Relaxed surfaces of Ge2Si2ClBr (P-3m1)

Miller indices refer to the conventional cell with roughly a = 4.0 Å, c = 22.4 Å. A slab's termination, or an adsorbate's site, needn't be the most stable one. Unless it was free, the lattice is the bulk crystal's, which may come from another functional.

A (0001) slab (2 Br, 2 Cl, 4 Ge and 4 Si atoms), relaxed in r2SCAN+rVV10 with the first 6 atoms held:
12
Lattice="3.9327 0 0 -1.9663 3.4058 0 0 0 33.3601" pbc="T T F"
Ge 1.966 1.135 12.221
Ge 0 2.271 13.064
Ge 0 2.271 15.508
Si 0 0 16.271
Cl 0 0 18.335
Br 1.966 1.135 21.233
Cl 0 0 6.951
Si 0 0 9.013
Ge 1.966 1.135 9.777
Si 1.966 1.135 23.467
Si 0 2.271 24.176
Br 0 2.271 26.408

A (10-11) slab (8 Br, 8 Cl, 16 Ge and 16 Si atoms), relaxed in r2SCAN+rVV10:
48
Lattice="3.9327 0 0 1.9663 22.6155 0 0 0 27.1085" pbc="T T F"
Cl 1.966 18.283 6.265
Ge 1.966 0.969 7.497
Ge 3.933 21.099 7.493
Si 1.966 19.712 7.753
Si 3.933 10.387 8.025
Cl 3.933 4.06 8.086
Br 3.933 12.617 8.137
Br 1.966 7.356 8.739
Si 3.933 2.151 8.896
Si 1.966 9.572 9.005
Ge 3.933 22.08 9.874
Ge 1.966 18.781 10
Ge 1.966 1.897 10.366
Cl 3.933 15.723 10.398
Ge 1.966 21.072 10.814
Si 3.933 17.734 10.878
Si 1.966 10.085 11.33
Br 1.966 12.309 11.473
Br 3.933 7.061 12.178
Si 3.933 9.283 12.393
Si 1.966 2.106 12.803
Cl 1.966 4.134 13.184
Ge 1.966 21.401 13.172
Ge 3.933 17.881 13.307
Ge 3.933 1.144 13.801
Cl 1.966 14.891 13.925
Ge 3.933 20.24 13.936
Si 1.966 16.92 14.305
Si 3.933 9.742 14.716
Br 3.933 11.964 14.93
Br 1.966 6.716 15.636
Si 1.966 8.941 15.778
Si 3.933 1.291 16.23
Ge 3.933 20.568 16.294
Cl 3.933 3.302 16.71
Ge 1.966 17.128 16.743
Ge 1.966 0.244 17.109
Ge 1.966 19.561 17.234
Si 1.966 9.453 18.103
Si 3.933 16.875 18.212
Br 1.966 11.669 18.369
Br 3.933 6.408 18.972
Cl 3.933 14.965 19.023
Si 3.933 8.638 19.083
Si 3.933 21.929 19.356
Ge 1.966 18.056 19.612
Ge 1.966 20.541 19.616
Cl 1.966 0.742 20.844

A (01-11) slab (16 Br, 16 Cl, 32 Ge and 32 Si atoms), relaxed in r2SCAN+rVV10 with the first 36 atoms held:
96
Lattice="7.8654 0 0 -1.9663 22.6155 0 0 0 27.3679" pbc="T T F"
Si 0 19.541 11.814
Si 3.933 19.541 11.814
Si 1.966 11.555 11.883
Si 5.899 11.555 11.883
Ge 0 3.516 11.959
Ge 3.933 3.516 11.959
Cl 0 17.501 12.125
Cl 3.933 17.501 12.125
Br 1.966 9.347 12.219
Br 5.899 9.347 12.219
Ge 0 1.101 12.327
Ge 3.933 1.101 12.327
Ge 1.966 0.438 13.576
Ge 5.899 0.438 13.576
Br 1.966 14.807 13.684
Br 5.899 14.807 13.684
Cl 0 6.653 13.778
Cl 3.933 6.653 13.778
Ge 0 20.638 13.944
Ge 3.933 20.638 13.944
Si 1.966 12.599 14.02
Si 5.899 12.599 14.02
Si 0 4.613 14.088
Si 3.933 4.613 14.088
Si 0 12.068 15.25
Si 3.933 12.068 15.25
Si 1.966 20.054 15.181
Si 5.899 20.054 15.181
Ge 1.966 4.029 15.326
Ge 5.899 4.029 15.326
Cl 1.966 18.014 15.492
Cl 5.899 18.014 15.492
Br 0 9.86 15.586
Br 3.933 9.86 15.586
Ge 1.966 1.614 15.694
Ge 5.899 1.614 15.694
Si 3.919 3.352 6.846
Cl 3.93 5.464 6.954
Br 1.965 13.727 7.046
Ge -0.004 21.078 7.042
Cl 0.006 5.402 7.143
Cl 1.912 17.828 7.629
Cl 5.957 17.832 7.629
Si 1.968 11.62 7.705
Si 5.898 12.343 7.783
Ge 3.926 20.863 7.849
Si 0.023 3.508 7.89
Si 1.776 19.821 8.176
Si 6.073 19.824 8.178
Ge 2.166 2.74 8.477
Ge 5.71 2.802 8.464
Si -0.171 11.016 8.512
Si 4.105 11.01 8.512
Ge 1.985 0.297 8.831
Br -0.038 8.807 8.811
Br 3.976 8.8 8.788
Ge 5.914 0.406 9.01
Cl 1.98 5.996 10.218
Cl 5.89 6.008 10.233
Br 0.017 14.309 10.331
Br 3.917 14.305 10.327
Ge -1.895 22.549 10.266
Ge 1.931 22.53 10.273
Si 1.962 3.966 10.637
Ge 1.972 20.126 10.586
Ge 5.895 20.139 10.585
Si 5.902 3.98 10.652
Si 0 12.099 10.658
Si 3.933 12.095 10.658
Ge 3.964 0.925 16.941
Ge -0.002 0.956 16.882
Br 0.005 15.292 17.149
Br 3.93 15.291 17.144
Cl 1.842 6.992 17.332
Ge 1.87 21.13 17.308
Ge 5.879 21.168 17.323
Cl 5.845 6.95 17.395
Si 0.005 13.079 17.391
Si 3.928 13.078 17.391
Si 2.057 4.937 17.586
Si 5.677 4.883 17.603
Ge -0.055 4.047 18.35
Si 1.967 12.505 18.552
Si 5.9 12.52 18.566
Si 3.853 21.172 18.624
Si -0.053 21.202 18.752
Br 1.97 10.329 18.987
Br 5.9 10.356 19.035
Ge 0.016 1.81 19.222
Ge 3.56 2.025 19.162
Ge 3.844 4.525 19.198
Ge 5.651 0.857 19.453
Cl -0.032 19.481 19.914
Cl 3.927 19.811 20.171
Ge 1.894 0.552 20.324
Br 5.899 13.717 20.438

A (01-13) slab (16 Br, 16 Cl, 32 Ge and 32 Si atoms), relaxed in r2SCAN+rVV10 with the first 36 atoms held:
96
Lattice="7.8654 0 0 -1.9663 24.5816 0 0 0 26.2906" pbc="T T F"
Cl 1.966 6.593 11.443
Cl 5.899 6.593 11.443
Si 1.966 12.204 11.375
Si 5.899 12.204 11.375
Ge 1.966 0.855 11.569
Ge 5.899 0.855 11.569
Br 1.966 15.825 12.217
Br 5.899 15.825 12.217
Si 1.966 21.281 12.22
Si 5.899 21.281 12.22
Si 1.966 4.716 12.301
Si 5.899 4.716 12.301
Br 1.966 10.172 12.304
Br 5.899 10.172 12.304
Ge 0 0.56 12.952
Ge 3.933 0.56 12.952
Si 1.966 13.793 13.145
Si 5.899 13.793 13.145
Cl 1.966 19.404 13.078
Cl 5.899 19.404 13.078
Ge 0 4.493 13.651
Ge 3.933 4.493 13.651
Ge 1.966 22.919 13.968
Ge 5.899 22.919 13.968
Cl 0 8.009 14.541
Cl 3.933 8.009 14.541
Si 0 13.619 14.473
Si 3.933 13.619 14.473
Ge 0 2.271 14.667
Ge 3.933 2.271 14.667
Br 0 17.241 15.315
Br 3.933 17.241 15.315
Si 0 22.697 15.318
Si 3.933 22.697 15.318
Br 0 11.588 15.401
Br 3.933 11.588 15.401
Si 1.963 11.949 7.041
Ge 7.338 1.451 7.2
Ge 1.992 21.266 7.24
Cl 3.983 4.594 7.875
Ge 4.925 1.108 7.966
Ge 5.911 21.463 8.087
Cl -0.017 4.894 8.152
Si 0.594 10.794 8.397
Si 3.335 10.792 8.395
Ge 1.959 23.54 8.359
Ge 5.907 23.889 8.441
Si 0.17 20.486 8.702
Si 3.794 20.472 8.694
Cl 0.032 18.426 8.79
Cl 3.986 18.417 8.814
Si -0.053 3.037 9.096
Br 0.132 8.739 9.103
Br 3.798 8.736 9.098
Br -0.028 14.383 9.089
Br 3.958 14.38 9.088
Si 3.991 3.011 9.211
Ge 0.028 23.774 9.846
Ge 3.962 23.718 9.906
Si 0 12.366 10.057
Si 3.932 12.361 10.055
Ge 1.943 3.036 10.496
Ge 5.936 3.085 10.592
Ge -0.009 21.547 10.872
Ge 3.921 21.495 10.894
Si 0.012 6.103 15.388
Si 3.96 6.142 15.46
Ge 1.975 1.943 15.983
Ge 5.879 1.972 16.017
Si -0.048 15.19 16.195
Cl 0.005 20.818 16.176
Cl 3.935 20.82 16.182
Si 3.988 15.221 16.26
Ge 1.955 5.845 16.796
Ge 5.954 5.868 16.826
Ge -0.031 24.353 17.078
Ge 3.981 24.357 17.075
Si 1.936 15.001 17.452
Si 5.942 15.107 17.633
Ge 1.841 3.575 17.808
Ge 6.127 3.613 17.873
Si 6.754 7.737 18.103
Si 3.945 0.222 18.312
Si 0.009 0.289 18.434
Ge 3.985 2.69 18.443
Br 5.92 18.574 18.479
Si 0.968 7.062 18.58
Br 1.988 13.109 18.6
Br 5.921 13.064 18.579
Br 1.604 16.7 18.933
Ge 0.061 2.667 19.347
Si 6.433 16.62 19.486
Cl 5.657 8.438 19.697
Cl 2.109 8.097 19.921
Cl 5.899 23.635 20.1
Cl 1.966 24.011 20.216
